Relaxed point defects in CoLiGe2 (Fm-3m)

Each is one defect in a periodic cell, named by the atoms that it adds and removes. Nearby atoms may have rearranged, and its site needn't be the most stable one. Unless it was free, the lattice is the bulk crystal's, which may come from another functional.

As in place of one Li atom (AsCo16Ge32Li15, net moment 2.5 μB), relaxed in r2SCAN:
64
Lattice="-5.8716 5.8716 -5.8716 5.8716 5.8716 -5.8716 5.8716 -5.8716 -5.8716" pbc="T T T"
Ge 4.403 4.402 -16.095
Ge 4.421 4.42 -13.27
Ge 7.315 4.364 -13.253
Ge 4.366 7.313 -13.253
Ge 1.511 1.509 -13.211
Co 3.003 3.001 -11.856
Li 5.848 2.856 -11.807
Co 8.78 2.886 -11.796
Li 2.857 5.846 -11.807
Co 2.888 8.778 -11.797
Co 5.786 0.015 -11.73
Li 8.667 0.016 -11.729
Li 2.906 0.068 -11.677
Li 0.07 2.902 -11.677
Co 0.017 5.785 -11.73
Li 0.017 8.669 -11.73
Co 0.336 0.33 -11.431
Ge 4.431 4.43 -10.464
Ge 7.32 1.444 -10.301
Ge 4.374 1.475 -10.27
Ge 7.316 4.339 -10.337
Ge 1.476 4.372 -10.27
Ge 1.445 7.319 -10.302
Ge 4.34 7.315 -10.338
Ge 1.508 -1.466 -10.241
Ge -1.464 1.505 -10.241
Ge 1.712 1.71 -10.035
Li 5.848 -0.062 -8.89
Co 8.78 -0.052 -8.86
Co 5.899 2.827 -8.917
Li -0.061 5.846 -8.89
Co 2.828 5.897 -8.917
Co -0.051 8.778 -8.861
Li 0.066 0.064 -8.848
Li 8.778 2.931 -8.814
Li 2.933 8.776 -8.815
Co 3.001 -0.112 -8.745
Co -0.11 2.999 -8.746
As 3.558 3.555 -8.189
Ge 7.316 -1.507 -7.38
Ge 7.318 1.405 -7.407
Ge 1.474 1.472 -7.374
Ge -1.505 7.314 -7.38
Ge 1.406 7.317 -7.407
Ge 4.411 -4.353 -7.334
Ge 4.422 -1.525 -7.324
Ge 4.429 1.278 -7.315
Ge -4.351 4.411 -7.333
Ge -1.523 4.42 -7.324
Ge 1.28 4.427 -7.316
Ge 4.884 4.885 -6.841
Co 0.016 0.013 -5.959
Li 2.854 -0.064 -5.898
Li -0.061 2.852 -5.898
Co 2.825 2.823 -5.847
Ge 4.366 -1.507 -4.431
Ge 1.441 1.439 -4.423
Ge 4.339 1.404 -4.429
Ge 1.405 4.337 -4.429
Ge -1.505 4.364 -4.431
Li 0.012 0.011 -3.06
Co 2.888 -0.052 -2.966
Co -0.051 2.886 -2.966
Li 2.928 2.927 -2.967

As in place of one Co atom (AsCo15Ge32Li16), relaxed in r2SCAN:
64
Lattice="-5.8716 5.8716 -5.8716 5.8716 5.8716 -5.8716 5.8716 -5.8716 -5.8716" pbc="T T T"
Ge 4.408 4.408 -13.197
Li 5.872 2.936 -11.743
Co 2.955 2.955 -11.743
Li 2.936 5.872 -11.743
Ge 4.418 1.464 -10.279
Ge 7.325 1.464 -10.279
Ge 1.464 4.418 -10.279
Ge 4.408 4.408 -10.289
Ge 1.464 7.325 -10.279
Ge 1.567 1.567 -10.176
Li 0 0 -8.835
Co 2.955 0 -8.788
Li 5.872 0 -8.807
Co 8.788 0 -8.788
Li 2.936 2.936 -8.807
Co 5.872 2.916 -8.827
Co 0 2.955 -8.788
Li 0 5.872 -8.807
Co 2.916 5.872 -8.827
Co 0 8.788 -8.788
Ge 4.305 4.305 -7.439
Ge 1.464 -1.464 -7.325
Ge 4.408 -1.454 -7.335
Ge 7.335 -1.454 -7.335
Ge -1.464 1.464 -7.325
Ge 1.464 1.464 -7.325
Ge 4.408 1.454 -7.335
Ge 7.335 1.454 -7.335
Ge -1.454 4.408 -7.335
Ge 1.454 4.408 -7.335
Ge -1.454 7.335 -7.335
Ge 1.454 7.335 -7.335
Li 5.872 -2.964 -5.872
Co 2.916 -2.916 -5.872
Co 0 0 -5.872
Li 2.936 0 -5.872
Co 5.872 0 -5.872
Co -2.916 2.916 -5.872
Li 0 2.936 -5.872
Co 2.916 2.916 -5.872
Li 5.872 2.964 -5.872
Li -2.964 5.872 -5.872
Co 0 5.872 -5.872
Li 2.964 5.872 -5.872
Ge 1.464 -1.464 -4.418
Ge 4.408 -1.454 -4.408
Ge -1.464 1.464 -4.418
Ge 1.464 1.464 -4.418
Ge 4.408 1.454 -4.408
Ge -1.454 4.408 -4.408
Ge 1.454 4.408 -4.408
Ge 4.305 -4.305 -4.305
Ge -4.305 4.305 -4.305
Ge 4.305 4.305 -4.305
Co 2.955 0 -2.955
Co 0 2.955 -2.955
Li 2.936 -2.936 -2.936
Li 0 0 -2.908
Li -2.936 2.936 -2.936
Li 2.936 2.936 -2.936
Ge 1.567 -1.567 -1.567
Ge -1.567 1.567 -1.567
Ge 1.567 1.567 -1.567
As 0 0 0

As in place of one Ge atom (AsCo16Ge31Li16), relaxed in r2SCAN:
64
Lattice="-5.8716 5.8716 -5.8716 5.8716 5.8716 -5.8716 5.8716 -5.8716 -5.8716" pbc="T T T"
Li 2.951 2.95 -14.685
Ge 4.407 1.473 -13.209
Ge 7.343 1.47 -13.209
Ge 1.475 4.406 -13.209
Ge 4.411 4.409 -13.212
Ge 1.472 7.342 -13.21
Li 5.883 2.948 -11.752
Co 2.952 2.951 -11.756
Li 2.95 5.882 -11.753
Li 2.929 0.012 -11.732
Li 0.015 2.927 -11.731
Ge 4.407 -1.465 -10.27
Ge 7.343 -1.466 -10.274
As 1.472 1.47 -10.274
Ge 4.451 1.47 -10.274
Ge 7.345 1.47 -10.274
Ge 10.234 1.47 -10.274
Ge -1.463 4.406 -10.271
Ge 4.407 4.405 -10.277
Ge 1.472 4.45 -10.274
Ge -1.465 7.342 -10.274
Ge 1.472 7.342 -10.274
Ge 1.472 10.233 -10.274
Ge -1.464 10.278 -10.277
Li 2.951 -2.941 -8.794
Li 0.015 0.014 -8.818
Co 2.952 -0.012 -8.793
Li 5.884 -0.008 -8.796
Co 8.801 -0.002 -8.801
Li -2.94 2.949 -8.794
Li 2.93 2.928 -8.816
Co 5.887 2.94 -8.803
Co -0.01 2.952 -8.792
Li -0.007 5.882 -8.796
Co 2.943 5.885 -8.802
Li 5.864 5.863 -8.815
Co 0 8.798 -8.802
Ge 1.475 -1.465 -7.338
Ge 4.411 -1.468 -7.335
Ge -1.463 1.473 -7.338
Ge 1.472 1.47 -7.294
Ge 4.407 1.466 -7.338
Ge -4.404 4.406 -7.338
Ge -1.466 4.409 -7.335
Ge 1.468 4.405 -7.338
Ge 4.405 4.403 -7.341
Co 2.929 -2.929 -5.875
Co 0.001 -0.001 -5.856
Li 2.95 -0.009 -5.862
Co 5.872 0.016 -5.873
Co -2.927 2.927 -5.875
Li -0.007 2.948 -5.861
Co 2.943 2.942 -5.859
Li 5.864 2.929 -5.881
Co 0.017 5.871 -5.873
Li 2.931 5.862 -5.882
Co 5.86 5.858 -5.886
Ge 1.472 -1.466 -4.402
Ge -1.465 1.47 -4.402
Ge 1.472 1.47 -4.402
Co 2.944 -0.002 -2.945
Co 0 2.942 -2.946
Ge -1.464 1.467 -1.466
Ge 1.472 1.47 -1.511
